Relaxed crystal structures

Ni3S4 (Fd-3m), relaxed in PBE:
{"group": "Fd-3m", "origin": 2, "cell": {"a": 9.458}, "sites": [["Ni", "8a", 0.125, 0.125, 0.125], ["Ni", "16d", 0.5, 0.5, 0.5], ["S", "32e", 0.2586, 0.2586, 0.2586]]}

CuNi2S4 (Fd-3m), relaxed in PBE:
{"group": "Fd-3m", "origin": 2, "cell": {"a": 9.594}, "sites": [["Cu", "8a", 0.125, 0.125, 0.125], ["Ni", "16d", 0.5, 0.5, 0.5], ["S", "32e", 0.2618, 0.2618, 0.2618]]}

NiS3 (P4/nmm), relaxed in PBE:
{"group": "P4/nmm", "origin": 2, "cell": {"a": 7.72, "c": 8.353}, "sites": [["Ni", "4d", 0, 0, 0], ["S", "8i", 0.25, 0.9762, 0.1303], ["S", "4f", 0.25, 0.75, 0.2615]]}

NiS2 (P21/c), relaxed in PBE:
{"group": "P2_1/c", "cell": {"a": 4.553, "b": 5.229, "c": 5.336, "beta": 109.95}, "sites": [["Ni", "2a", 0, 0, 0], ["S", "4e", 0.1339, 0.3826, 0.1631]]}

NiS3 (P21/m), relaxed in PBE:
{"group": "P2_1/m", "cell": {"a": 5.393, "b": 5.963, "c": 6.229, "beta": 83.36}, "sites": [["Ni", "2a", 0, 0, 0], ["S", "2e", 0.8228, 0.25, 0.224], ["S", "2e", 0.2994, 0.25, 0.979], ["S", "2e", 0.4377, 0.25, 0.2866]]}

NiS2 (C2/m), relaxed in PBE:
{"group": "C2/m", "cell": {"a": 8.921, "b": 6.071, "c": 5.404, "beta": 91.72}, "sites": [["Ni", "4e", 0.25, 0.25, 0], ["S", "4i", 0.0949, 0, 0.1285], ["S", "4i", 0.4098, 0, 0.1285]]}

Ni3S8 (R-3), relaxed in PBE:
{"group": "R-3", "cell": {"a": 8.02, "c": 9.537}, "sites": [["Ni", "9e", 0.5, 0, 0], ["S", "6c", 0, 0, 0.3914], ["S", "18f", 0.9089, 0.3065, 0.201]]}

NiS3 (P21), relaxed in PBE:
{"group": "P2_1", "cell": {"a": 14.701, "b": 5.223, "c": 5.335, "beta": 104.21}, "sites": [["Ni", "2a", 0.1494, 0.0009, 0.7036], ["Ni", "2a", 0.149, 0.5, 0.2035], ["S", "2a", 0.1899, 0.3831, 0.8558], ["S", "2a", 0.1095, 0.8833, 0.0528], ["S", "2a", 0.1095, 0.6179, 0.5527], ["S", "2a", 0.1902, 0.118, 0.3557], ["S", "2a", 0.4751, 0.5544, 0.7811], ["S", "2a", 0.4243, 0.8037, 0.0154]]}

Ni2SeS5 (P21), relaxed in PBE:
{"group": "P2_1", "cell": {"a": 14.623, "b": 5.234, "c": 5.334, "beta": 105.14}, "sites": [["Ni", "2a", 0.1505, 0.0009, 0.71], ["Ni", "2a", 0.15, 0.5, 0.2097], ["S", "2a", 0.191, 0.3829, 0.8638], ["S", "2a", 0.1103, 0.883, 0.0572], ["S", "2a", 0.1103, 0.6183, 0.5573], ["S", "2a", 0.1914, 0.1183, 0.3636], ["Se", "2a", 0.4676, 0.593, 0.7503], ["S", "2a", 0.4182, 0.8369, 0.0268]]}

Ni2S5 (P21), relaxed in PBE:
{"group": "P2_1", "cell": {"a": 12.893, "b": 5.24, "c": 5.582, "beta": 103.48}, "sites": [["Ni", "2a", -0.0001, 0, -0.0001], ["Ni", "2a", -0.0001, -0.0002, 0.4999], ["S", "2a", 0.0952, 0.2497, 0.3013], ["S", "2a", 0.1371, 0.7502, 0.013], ["S", "2a", 0.1371, 0.75, 0.6351], ["S", "2a", 0.4137, 0.3975, 0.5136], ["S", "2a", 0.4728, 0.146, 0.2918]]}

NiS2 (Pbca), relaxed in PBE:
{"group": "Pbca", "cell": {"a": 5.239, "b": 5.339, "c": 8.119}, "sites": [["Ni", "4a", 0, 0, 0], ["S", "8c", 0.1175, 0.1238, 0.4299]]}

NiS3 (P1), relaxed in PBE:
{"group": "P1", "cell": {"a": 5.231, "b": 5.337, "c": 14.207, "alpha": 81.69, "beta": 94.2, "gamma": 90}, "sites": [["Ni", "1a", 0, 0, 0], ["Ni", "1a", 0.5024, 0.5002, -0.0004], ["Ni", "1a", 0.947, 0.6065, 0.7228], ["Ni", "1a", 0.4445, 0.1064, 0.7229], ["S", "1a", 0.6271, 0.1087, 0.0422], ["S", "1a", 0.892, 0.6083, 0.0425], ["S", "1a", 0.3761, 0.892, 0.9607], ["S", "1a", 0.1104, 0.392, 0.9607], ["S", "1a", 0.0549, 0.2476, 0.6804], ["S", "1a", 0.3198, 0.7476, 0.6803], ["S", "1a", 0.8364, 0.9683, 0.762], ["S", "1a", 0.5707, 0.4682, 0.7619], ["S", "1a", 0.2539, 0.0459, 0.2805], ["S", "1a", 0.5164, 0.7612, 0.3346], ["S", "1a", 0.7844, 0.8658, 0.4356], ["S", "1a", 1.0261, 0.15, 0.3816]]}

NiS3 (P21), relaxed in PBE:
{"group": "P2_1", "cell": {"a": 13.8, "b": 5.33, "c": 5.238, "beta": 97.17}, "sites": [["Ni", "2a", 0.1413, 0, 0.045], ["Ni", "2a", 0.1416, 0.5, 0.5474], ["S", "2a", 0.185, 0.1245, 0.6784], ["S", "2a", 0.1848, 0.6247, 0.9428], ["S", "2a", 0.1015, 0.8771, 0.416], ["S", "2a", 0.1015, 0.3769, 0.1504], ["S", "2a", 0.4717, 0.3632, 0.2894], ["S", "2a", 0.4229, 0.6162, 0.5462]]}
